Relaxed structures: Sb(0001) on InTaO4(010) (wolframite structure)

The metal film is strained to fit the substrate, and the learned potential PET-MAD placed it. DFT then relaxed the substrate's upper half and the film's two nearest planes, with the rest of the film rigid.

The substrate's slab alone (20 In, 80 O and 20 Ta atoms), relaxed in r2SCAN+rVV10:
120
Lattice="5.3738 -9.6596 0 10.2002 4.8298 0 0 0 33.0278" pbc="T T F"
O 4.984 -6.083 5.501
O 10.139 -6.083 5.501
O 2.971 -3.574 5.5
O 8.126 -3.574 5.5
O 13.281 -3.574 5.5
O 4.875 -1.253 5.501
O 10.029 -1.253 5.501
O 2.861 1.256 5.5
O 8.016 1.256 5.5
O 9.92 3.577 5.501
In 6.555 -4.828 6.025
In 11.71 -4.828 6.025
In 1.291 0.001 6.025
In 6.446 0.001 6.025
In 11.601 0.001 6.025
Ta 4.032 -7.243 6.626
Ta 9.187 -7.243 6.626
Ta 3.923 -2.413 6.626
Ta 9.077 -2.413 6.626
Ta 8.968 2.416 6.626
O 5.616 -8.306 7.151
O 7.603 -6.182 7.151
O 5.506 -3.476 7.151
O 10.661 -3.476 7.151
O 2.338 -1.352 7.151
O 7.493 -1.352 7.151
O 12.648 -1.352 7.151
O 5.397 1.354 7.151
O 10.552 1.354 7.151
O 7.384 3.478 7.151
O 8.229 -8.287 8.291
O 4.988 -6.201 8.292
O 10.143 -6.201 8.292
O 2.964 -3.458 8.291
O 8.119 -3.458 8.291
O 13.274 -3.458 8.291
O 4.879 -1.371 8.292
O 10.034 -1.371 8.292
O 8.01 1.372 8.291
O 9.924 3.458 8.292
Ta 6.608 -7.245 8.741
Ta 1.344 -2.415 8.741
Ta 6.499 -2.415 8.741
Ta 11.654 -2.415 8.741
Ta 6.389 2.414 8.741
In 3.976 -4.83 9.555
In 9.13 -4.83 9.555
In 14.285 -4.83 9.555
In 3.866 0 9.555
In 9.021 0 9.555
O 5.857 -8.497 9.925
O 7.359 -5.992 9.925
O 12.514 -5.992 9.925
O 5.747 -3.668 9.925
O 10.902 -3.668 9.925
O 2.095 -1.162 9.925
O 7.249 -1.162 9.925
O 12.404 -1.162 9.925
O 5.638 1.162 9.925
O 10.793 1.162 9.925
O 4.782 -5.994 11.269
O 9.937 -5.994 11.269
O 3.169 -3.667 11.269
O 8.323 -3.667 11.269
O 13.478 -3.667 11.269
O 4.673 -1.164 11.269
O 9.828 -1.164 11.269
O 3.059 1.163 11.269
O 8.214 1.163 11.269
O 9.718 3.666 11.269
In 6.553 -4.83 11.653
In 11.708 -4.83 11.653
In 1.289 -0.001 11.653
In 6.444 -0.001 11.653
In 11.598 -0.001 11.653
Ta 4.031 -7.245 12.454
Ta 9.185 -7.245 12.454
Ta 3.921 -2.415 12.454
Ta 9.076 -2.415 12.454
Ta 8.966 2.414 12.454
O 5.648 -8.288 12.91
O 7.568 -6.202 12.911
O 5.538 -3.458 12.91
O 10.693 -3.458 12.91
O 2.304 -1.372 12.911
O 7.459 -1.372 12.911
O 12.613 -1.373 12.911
O 5.429 1.371 12.91
O 10.584 1.372 12.91
O 7.349 3.457 12.911
O 8.19 -8.308 14.045
O 5.026 -6.182 14.045
O 10.18 -6.182 14.045
O 2.926 -3.479 14.045
O 8.081 -3.479 14.045
O 13.236 -3.479 14.045
O 4.916 -1.352 14.045
O 10.071 -1.352 14.045
O 7.972 1.351 14.045
O 9.961 3.478 14.045
Ta 6.608 -7.245 14.574
Ta 1.344 -2.416 14.574
Ta 6.498 -2.416 14.574
Ta 11.653 -2.416 14.574
Ta 6.389 2.414 14.574
In 3.976 -4.83 15.172
In 9.131 -4.83 15.172
In 14.285 -4.83 15.172
In 3.866 -0.001 15.172
In 9.021 -0.001 15.172
O 5.655 -8.405 15.699
O 7.56 -6.086 15.699
O 12.715 -6.086 15.699
O 5.546 -3.575 15.699
O 10.701 -3.575 15.699
O 2.296 -1.256 15.699
O 7.451 -1.256 15.699
O 12.606 -1.256 15.699
O 5.437 1.255 15.699
O 10.591 1.255 15.699

The strained film alone (48 Sb atoms), relaxed in r2SCAN+rVV10:
48
Lattice="5.3738 -9.6596 0 10.2002 4.8298 0 0 0 33.0278" pbc="T T F"
Sb 11.23 -6.594 17.658
Sb 7.337 -5.386 17.658
Sb 3.443 -4.179 17.658
Sb 14.383 -3.575 17.658
Sb 10.49 -2.368 17.658
Sb 6.597 -1.16 17.658
Sb 2.703 0.047 17.658
Sb 9.75 1.858 17.658
Sb 6.527 -7.759 19.2
Sb 9.681 -4.74 19.2
Sb 5.787 -3.533 19.2
Sb 1.894 -2.325 19.2
Sb 12.834 -1.721 19.2
Sb 8.941 -0.514 19.2
Sb 5.047 0.693 19.2
Sb 8.201 3.712 19.2
Sb 8.916 -6.957 21.624
Sb 5.022 -5.75 21.624
Sb 12.069 -3.938 21.624
Sb 8.176 -2.731 21.624
Sb 4.282 -1.523 21.624
Sb 0.389 -0.316 21.624
Sb 11.329 0.288 21.624
Sb 7.436 1.495 21.624
Sb 11.265 -6.353 23.134
Sb 7.371 -5.146 23.134
Sb 3.478 -3.938 23.134
Sb 14.418 -3.335 23.134
Sb 10.525 -2.127 23.134
Sb 6.631 -0.92 23.134
Sb 2.738 0.288 23.134
Sb 9.785 2.099 23.134
Sb 6.567 -7.561 25.405
Sb 13.614 -5.749 25.405
Sb 9.72 -4.542 25.405
Sb 5.827 -3.335 25.405
Sb 1.933 -2.127 25.405
Sb 12.874 -1.524 25.405
Sb 8.98 -0.316 25.405
Sb 5.087 0.891 25.405
Sb 8.916 -6.957 26.915
Sb 5.022 -5.75 26.915
Sb 12.069 -3.938 26.915
Sb 8.176 -2.731 26.915
Sb 4.282 -1.523 26.915
Sb 0.389 -0.316 26.915
Sb 11.329 0.288 26.915
Sb 7.436 1.495 26.915
